Relaxed structures: P4/nmm ZrSiS(001) on Pm-3m ScPd3(100)

5 cells of ZrSiS(001) on 4 of ScPd3(100), with [2-10] along [010]; the film is strained by +0.1% and +0.1% in the plane and +0.2% along its normal. The learned potential PET-MAD placed the film on the substrate, for up to three pairs of terminations. DFT then relaxed up to 6 Å on each side of the interface, with the rest of the substrate held and the rest of the film rigid, and the same atoms of each slab alone.

The interface (36 Pd, 20 S, 12 Sc, 20 Si and 20 Zr atoms), relaxed in r2SCAN+rVV10:
108
Lattice="7.9315 0 0 0 7.9315 0 0 0 40.32" pbc="T T F"
Pd 1.981 0.001 7.048
Pd 5.946 0.001 7.048
Pd 3.965 1.983 7.048
Pd 7.93 1.983 7.048
Pd 1.981 3.967 7.048
Pd 5.946 3.967 7.048
Pd 3.965 5.949 7.048
Pd 7.93 5.949 7.048
Sc 0 0.001 8.904
Sc 3.966 0.001 8.904
Sc 0 3.966 8.904
Sc 3.966 3.966 8.904
Pd 1.982 1.985 8.977
Pd 5.948 1.985 8.977
Pd 1.982 5.95 8.977
Pd 5.948 5.95 8.977
Pd 1.982 0 10.937
Pd 5.947 0 10.937
Pd 0 1.983 10.937
Pd 3.965 1.983 10.937
Pd 1.982 3.966 10.937
Pd 5.947 3.966 10.937
Pd 0 5.949 10.937
Pd 3.965 5.949 10.937
Sc 3.964 0 12.883
Sc 7.93 0 12.865
Pd 1.991 1.983 12.884
Pd 5.947 1.973 12.884
Sc 3.965 3.966 12.865
Sc 7.929 3.966 12.87
Pd 5.937 5.949 12.884
Pd 1.982 5.958 12.884
Pd 1.972 0.016 14.889
Pd -0.001 1.977 14.871
Pd 3.979 1.992 14.888
Pd 1.987 3.968 14.871
Pd 5.941 3.964 14.873
Pd 3.948 5.94 14.889
Pd 7.927 5.955 14.872
Pd 5.955 7.916 14.889
Sc 0.002 3.965 16.626
Sc 3.964 0 16.694
Sc 7.926 0.001 16.764
Sc 3.961 3.967 16.764
Pd 1.967 1.966 16.867
Pd 5.93 1.998 16.867
Pd 1.994 5.937 16.868
Pd 5.96 5.962 16.868
S 7.11 1.611 18.922
S 2.338 3.159 18.919
S 5.561 4.774 18.921
S 0.794 6.32 18.919
S 3.951 0 19.152
Zr 1.579 0.813 19.951
Zr 4.763 2.372 19.951
Zr 7.915 3.966 20.04
Zr 3.138 5.56 19.95
Zr 6.323 7.12 19.951
Si 7.916 0 22.102
Si 5.544 0.791 22.115
Si 3.159 1.594 22.115
Si 0.783 2.374 22.122
Si 6.324 3.167 22.122
Si 3.95 3.966 22.102
Si 1.576 4.765 22.121
Si 7.117 5.558 22.122
Si 4.741 6.338 22.115
Si 2.357 7.141 22.115
Zr 3.95 0 24.303
Zr 7.123 1.587 24.303
Zr 2.364 3.173 24.303
Zr 5.537 4.759 24.303
Zr 0.778 6.346 24.303
S 1.571 0.794 25.188
S 4.743 2.38 25.188
S 7.916 3.966 25.188
S 3.157 5.553 25.188
S 6.33 7.139 25.188
S 3.95 0 27.174
S 7.123 1.587 27.174
S 2.364 3.173 27.174
S 5.537 4.759 27.174
S 0.778 6.346 27.174
Zr 1.571 0.794 28.06
Zr 4.743 2.38 28.06
Zr 7.916 3.966 28.06
Zr 3.157 5.553 28.06
Zr 6.33 7.139 28.06
Si 7.914 0.002 30.219
Si 5.537 0.795 30.22
Si 3.155 1.588 30.219
Si 0.778 2.381 30.22
Si 6.327 3.175 30.219
Si 3.95 3.967 30.22
Si 1.569 4.761 30.219
Si 7.123 5.553 30.22
Si 4.741 6.347 30.219
Si 2.364 7.14 30.22
Zr 3.951 0.005 32.38
Zr 7.123 1.591 32.38
Zr 2.365 3.177 32.38
Zr 5.537 4.764 32.38
Zr 0.778 6.35 32.38
S 1.57 0.797 33.333
S 4.742 2.384 33.333
S 7.915 3.97 33.333
S 3.156 5.556 33.333
S 6.329 7.142 33.333

The strained slab of P4/nmm ZrSiS(001) alone (20 S, 20 Si and 20 Zr atoms), relaxed in r2SCAN+rVV10:
60
Lattice="7.9315 0 0 0 7.9315 0 0 0 28" pbc="T T F"
S 3.946 0 6.804
S 7.119 1.586 6.804
S 2.36 3.172 6.803
S 5.532 4.759 6.803
S 0.773 6.345 6.803
Zr 1.567 0.793 7.785
Zr 4.739 2.379 7.785
Zr 7.912 3.966 7.785
Zr 3.153 5.552 7.785
Zr 6.325 7.138 7.785
Si 7.912 -0.001 9.946
Si 5.532 0.793 9.946
Si 3.153 1.586 9.946
Si 0.773 2.379 9.946
Si 6.326 3.172 9.946
Si 3.946 3.966 9.946
Si 1.567 4.758 9.946
Si 7.119 5.552 9.946
Si 4.739 6.345 9.946
Si 2.36 7.138 9.946
Zr 3.946 -0.001 12.127
Zr 7.119 1.586 12.127
Zr 2.36 3.172 12.127
Zr 5.533 4.758 12.127
Zr 0.774 6.345 12.127
S 1.567 0.792 13.013
S 4.739 2.379 13.013
S 7.912 3.965 13.013
S 3.153 5.551 13.013
S 6.326 7.138 13.013
S 3.946 -0.001 14.999
S 7.119 1.586 14.999
S 2.36 3.172 14.999
S 5.533 4.758 14.999
S 0.774 6.345 14.999
Zr 1.567 0.792 15.884
Zr 4.739 2.379 15.884
Zr 7.912 3.965 15.884
Zr 3.153 5.551 15.884
Zr 6.326 7.138 15.884
Si 7.91 0.001 18.044
Si 5.533 0.793 18.044
Si 3.151 1.587 18.044
Si 0.774 2.38 18.044
Si 6.324 3.174 18.044
Si 3.946 3.966 18.044
Si 1.565 4.76 18.044
Si 7.119 5.552 18.044
Si 4.737 6.346 18.044
Si 2.36 7.139 18.044
Zr 3.947 0.004 20.204
Zr 7.119 1.59 20.204
Zr 2.361 3.176 20.204
Zr 5.533 4.763 20.204
Zr 0.774 6.349 20.204
S 1.566 0.796 21.157
S 4.738 2.382 21.157
S 7.911 3.969 21.157
S 3.152 5.555 21.157
S 6.325 7.141 21.157

The interface (36 Pd, 20 S, 12 Sc, 20 Si and 20 Zr atoms), relaxed in r2SCAN+rVV10:
108
Lattice="7.9315 0 0 0 7.9315 0 0 0 40.32" pbc="T T F"
Sc 0 0 7.09
Sc 3.966 0 7.09
Pd 1.978 1.98 7.095
Pd 5.943 1.98 7.095
Sc 0 3.966 7.09
Sc 3.966 3.966 7.09
Pd 1.978 5.946 7.095
Pd 5.943 5.946 7.095
Pd 1.983 -0.001 9.011
Pd 5.948 -0.001 9.011
Pd 3.964 1.981 9.011
Pd 7.93 1.981 9.011
Pd 1.983 3.965 9.011
Pd 5.948 3.965 9.011
Pd 3.964 5.946 9.011
Pd 7.93 5.946 9.011
Pd 1.982 1.984 11.003
Pd 5.948 1.984 11.003
Sc 0 3.964 11.025
Sc 3.966 3.964 11.025
Pd 1.982 5.95 11.003
Pd 5.948 5.95 11.003
Sc 0 7.93 11.025
Sc 3.966 7.93 11.025
Pd 5.948 -0.001 12.961
Pd 3.972 1.988 12.974
Pd 7.93 1.984 12.978
Pd 1.982 3.966 12.96
Pd 5.948 3.965 13.001
Pd 3.966 5.945 12.979
Pd 7.924 5.942 12.975
Pd 1.982 7.93 12.986
Sc 3.989 0.003 14.916
Pd 2 2.018 14.926
Sc 0.014 3.969 14.938
Sc 3.948 3.962 14.939
Pd 1.963 5.911 14.931
Sc 7.906 7.926 14.915
Pd 5.957 1.946 14.954
Pd 5.938 5.984 14.956
Pd 1.98 0.008 16.751
Pd 3.925 1.967 16.896
Pd 7.913 1.983 16.878
Pd 5.946 3.966 16.881
Pd 0.044 5.957 16.9
Pd 3.974 5.952 16.885
Pd 1.985 3.956 17.039
Pd 5.949 7.923 17.047
S 5.142 1.552 18.878
S 0.396 3.132 18.924
S 3.54 4.742 18.916
S 6.728 6.318 18.874
S 1.968 7.898 19.026
Zr 7.53 0.765 19.833
Zr 2.763 2.35 19.832
Zr 5.935 3.935 19.82
Zr 1.175 5.518 19.834
Zr 4.339 7.106 19.832
Si 3.56 0.763 22.012
Si 1.178 1.557 22.015
Si 6.727 2.351 22.002
Si 4.346 3.139 22.002
Si 1.969 3.934 22.009
Si 7.522 4.73 22.003
Si 5.141 5.519 22.001
Si 2.76 6.312 22.015
Si 0.377 7.106 22.012
Si 5.934 7.9 22.004
Zr 5.141 1.555 24.193
Zr 0.382 3.141 24.193
Zr 3.555 4.728 24.193
Zr 6.727 6.314 24.193
Zr 1.968 7.9 24.193
S 7.52 0.762 25.079
S 2.761 2.348 25.079
S 5.934 3.935 25.079
S 1.175 5.521 25.079
S 4.348 7.107 25.079
S 5.141 1.555 27.065
S 0.382 3.141 27.065
S 3.555 4.728 27.065
S 6.727 6.314 27.065
S 1.968 7.9 27.065
Zr 7.52 0.762 27.95
Zr 2.761 2.348 27.95
Zr 5.934 3.935 27.95
Zr 1.175 5.521 27.95
Zr 4.348 7.107 27.95
Si 3.555 0.763 30.11
Si 1.173 1.557 30.109
Si 6.727 2.349 30.11
Si 4.346 3.143 30.109
Si 1.968 3.936 30.11
Si 7.518 4.729 30.109
Si 5.141 5.522 30.11
Si 2.759 6.316 30.109
Si 0.382 7.108 30.11
Si 5.932 7.902 30.109
Zr 5.141 1.56 32.27
Zr 0.383 3.146 32.27
Zr 3.555 4.732 32.27
Zr 6.728 6.318 32.27
Zr 1.969 7.905 32.27
S 7.519 0.766 33.223
S 2.76 2.352 33.223
S 5.933 3.938 33.223
S 1.174 5.524 33.223
S 4.347 7.111 33.223
